Relaxed crystal structures

KTaS5 (P21/c), relaxed in r2SCANh:
{"group": "P2_1/c", "cell": {"a": 15.389, "b": 6.453, "c": 15.614, "beta": 120.38}, "sites": [["K", "4e", 0.1486, 0.1392, 0.0844], ["K", "4e", 0.3496, 0.6377, 0.9322], ["Ta", "4e", 0.0359, 0.0656, 0.7443], ["Ta", "4e", 0.4651, 0.581, 0.7087], ["S", "4e", 0.0399, 0.651, 0.3772], ["S", "4e", 0.0576, 0.5968, 0.11], ["S", "4e", 0.1111, 0.7312, 0.7377], ["S", "4e", 0.1236, 0.1629, 0.3744], ["S", "4e", 0.2039, 0.2169, 0.8118], ["S", "4e", 0.2977, 0.7383, 0.6062], ["S", "4e", 0.3756, 0.6472, 0.2495], ["S", "4e", 0.3885, 0.2474, 0.6267], ["S", "4e", 0.4447, 0.0833, 0.0541], ["S", "4e", 0.4598, 0.1346, 0.3374]]}

NaTaS5 (P21/c), relaxed in r2SCANh:
{"group": "P2_1/c", "cell": {"a": 15.013, "b": 6.449, "c": 14.51, "beta": 119.39}, "sites": [["Na", "4e", 0.1503, 0.0879, 0.0951], ["Na", "4e", 0.3634, 0.6412, 0.9378], ["Ta", "4e", 0.0384, 0.1322, 0.7469], ["Ta", "4e", 0.4643, 0.589, 0.708], ["S", "4e", 0.0272, 0.5831, 0.3835], ["S", "4e", 0.0799, 0.536, 0.117], ["S", "4e", 0.1236, 0.8007, 0.7542], ["S", "4e", 0.1152, 0.0977, 0.3867], ["S", "4e", 0.2086, 0.2966, 0.8286], ["S", "4e", 0.2928, 0.7433, 0.607], ["S", "4e", 0.3767, 0.6403, 0.2588], ["S", "4e", 0.381, 0.257, 0.6237], ["S", "4e", 0.433, 0.0745, 0.0394], ["S", "4e", 0.4671, 0.1241, 0.3513]]}

RbNbS5 (P21/c), relaxed in r2SCANh:
{"group": "P2_1/c", "cell": {"a": 15.702, "b": 6.465, "c": 16.228, "beta": 121.04}, "sites": [["Rb", "4e", 0.1524, 0.1502, 0.0881], ["Rb", "4e", 0.3458, 0.6377, 0.9297], ["Nb", "4e", 0.036, 0.0419, 0.7447], ["Nb", "4e", 0.465, 0.5817, 0.7087], ["S", "4e", 0.0427, 0.6771, 0.3736], ["S", "4e", 0.053, 0.618, 0.1124], ["S", "4e", 0.106, 0.7073, 0.7345], ["S", "4e", 0.1251, 0.1885, 0.3707], ["S", "4e", 0.2026, 0.1909, 0.8109], ["S", "4e", 0.3, 0.7416, 0.6059], ["S", "4e", 0.3749, 0.648, 0.2446], ["S", "4e", 0.3932, 0.2477, 0.6287], ["S", "4e", 0.4492, 0.0836, 0.0607], ["S", "4e", 0.4567, 0.1363, 0.3309]]}

RbTaS5 (P21/c), relaxed in r2SCANh:
{"group": "P2_1/c", "cell": {"a": 15.713, "b": 6.459, "c": 16.215, "beta": 121}, "sites": [["Rb", "4e", 0.1517, 0.1476, 0.0878], ["Rb", "4e", 0.3464, 0.6354, 0.9303], ["Ta", "4e", 0.0352, 0.0438, 0.7445], ["Ta", "4e", 0.4658, 0.5817, 0.7093], ["S", "4e", 0.042, 0.6741, 0.3734], ["S", "4e", 0.0527, 0.6154, 0.1126], ["S", "4e", 0.1069, 0.7094, 0.7355], ["S", "4e", 0.1234, 0.1852, 0.3706], ["S", "4e", 0.201, 0.192, 0.8103], ["S", "4e", 0.3017, 0.7403, 0.6069], ["S", "4e", 0.3764, 0.6466, 0.246], ["S", "4e", 0.3925, 0.2479, 0.6287], ["S", "4e", 0.4498, 0.0824, 0.0614], ["S", "4e", 0.4572, 0.1351, 0.3311]]}

KNbS5 (P21/c), relaxed in r2SCANh:
{"group": "P2_1/c", "cell": {"a": 15.391, "b": 6.46, "c": 15.624, "beta": 120.43}, "sites": [["K", "4e", 0.1488, 0.1407, 0.0844], ["K", "4e", 0.3498, 0.6404, 0.9318], ["Nb", "4e", 0.0367, 0.0644, 0.7446], ["Nb", "4e", 0.4643, 0.5799, 0.7081], ["S", "4e", 0.0403, 0.6534, 0.3774], ["S", "4e", 0.058, 0.599, 0.1099], ["S", "4e", 0.1103, 0.7298, 0.7369], ["S", "4e", 0.125, 0.1653, 0.3746], ["S", "4e", 0.2053, 0.2171, 0.8126], ["S", "4e", 0.2963, 0.7388, 0.605], ["S", "4e", 0.374, 0.6494, 0.2479], ["S", "4e", 0.3894, 0.2461, 0.6267], ["S", "4e", 0.4445, 0.0856, 0.0537], ["S", "4e", 0.4592, 0.1367, 0.3371]]}

CsNbS5 (P21/c), relaxed in r2SCANh:
{"group": "P2_1/c", "cell": {"a": 16.025, "b": 6.462, "c": 17.109, "beta": 121.49}, "sites": [["Cs", "4e", 0.1637, 0.2569, 0.1001], ["Cs", "4e", 0.3447, 0.6101, 0.9348], ["Nb", "4e", 0.0365, -0.09, 0.7465], ["Nb", "4e", 0.4657, 0.5586, 0.7097], ["S", "4e", 0.0399, 0.812, 0.3674], ["S", "4e", 0.0588, 0.7486, 0.1241], ["S", "4e", 0.1058, 0.5751, 0.739], ["S", "4e", 0.1209, 0.3218, 0.3674], ["S", "4e", 0.2002, 0.0663, 0.8131], ["S", "4e", 0.3032, 0.7099, 0.6086], ["S", "4e", 0.3737, 0.6735, 0.2401], ["S", "4e", 0.4005, 0.2236, 0.6321], ["S", "4e", 0.4572, 0.1008, 0.0712], ["S", "4e", 0.4519, 0.162, 0.3218]]}
